Relaxed structures from a DFT study of the aqueous cleavage of the Si-O bond of Si(OSiH3)(OH)2-OH (a cluster model of SiO2) by F⁻; 3 further explicit waters

They can include metastable forms and fragments. Learned potentials proposed many of the starting structures.

The reactants' complex (1 F, 12 H, 7 O and 2 Si atoms, charge -1, singlet), relaxed in B3LYP-D4 in a continuum of water:
22
pbc="F F F"
O -1.187 0.896 0.112
Si 0.344 0.923 -0.46
O 1.436 0.607 0.714
O 0.634 2.434 -0.996
Si 0.146 4.002 -0.975
O 0.538 -0.071 -1.741
F -0.383 -3.014 0.919
O -2.372 -1.481 0.365
O 0.858 -1.349 2.437
O 1.011 -2.646 -1.211
H -1.648 0.014 0.192
H 1.22 -0.106 1.378
H 0.202 4.541 0.407
H 1.06 4.776 -1.846
H -1.242 4.116 -1.485
H 0.74 -1.031 -1.557
H -2.755 -1.783 -0.472
H -1.625 -2.121 0.562
H 0.235 -1.055 3.118
H 0.355 -2.021 1.889
H 0.496 -2.831 -0.37
H 1.94 -2.799 -0.981

The products' complex (1 F, 12 H, 7 O and 2 Si atoms, charge -1, singlet), relaxed in B3LYP-D4 in a continuum of water:
22
pbc="F F F"
O -1.467 -0.222 1.403
Si -1.636 0.574 -0.021
O -1.267 -0.23 -1.325
O -0.841 2.012 0.081
Si 0.04 2.934 1.116
O -0.73 -2.807 -1.148
F -3.205 1.016 -0.006
O 1.23 0.142 -2.093
O 2.421 -0.443 0.294
O 0.445 -2.125 1.272
H -0.769 -0.932 1.428
H -1 -1.842 -1.239
H -0.767 3.304 2.306
H 0.451 4.163 0.397
H 1.25 2.201 1.565
H -1.559 -3.297 -1.053
H 1.433 -0.536 -2.754
H 0.264 -0.004 -1.85
H 2.401 0.381 0.806
H 2.026 -0.205 -0.585
H 1.2 -1.566 0.964
H 0.081 -2.516 0.442

An intermediate (1 F, 12 H, 7 O and 2 Si atoms, charge -1, singlet), relaxed in B3LYP-D4 in a continuum of water:
22
pbc="F F F"
O -1.477 -0.039 1.473
Si -1.421 -0.074 -0.215
O -0.582 -1.32 -0.989
O 0.004 0.925 -0.222
Si 0.239 2.482 -0.67
O -2.265 1.074 -1.107
F -2.858 -1.1 -0.209
O 0.768 -0.769 2.973
O 2.357 -0.177 0.737
O 1.973 -2.276 -1.075
H -2.222 -0.547 1.826
H -1.14 -2.098 -1.134
H -0.679 3.421 0.027
H 1.632 2.84 -0.296
H 0.096 2.682 -2.135
H -3.184 0.828 -1.284
H 1.457 -0.638 2.285
H -0.053 -0.51 2.499
H 1.533 0.254 0.406
H 2.426 -0.965 0.156
H 2.343 -2.08 -1.949
H 1.053 -1.913 -1.098

An intermediate (1 F, 12 H, 7 O and 2 Si atoms, charge -1, singlet), relaxed in B3LYP-D4 in a continuum of water:
22
pbc="F F F"
O 0.707 0.336 2.45
Si -0.233 -0.304 1.226
O 0.346 -1.48 0.241
O -1.686 0.404 0.835
Si -3.261 0.071 1.165
O 0.554 1.102 0.167
F -0.965 -1.436 2.28
O 1.693 -0.926 -1.926
O -0.07 0.869 -2.395
O 3.09 0.575 -0.392
H 0.615 -0.144 3.285
H 0.87 -1.271 -0.603
H -3.552 0.198 2.615
H -3.636 -1.293 0.713
H -4.081 1.061 0.425
H 0.202 1.117 -0.775
H 1.98 -1.663 -2.482
H 2.68 -0.059 -1.084
H -0.937 0.461 -2.542
H 0.599 0.093 -2.363
H 3.534 1.27 -0.9
H 1.55 1.019 0.058
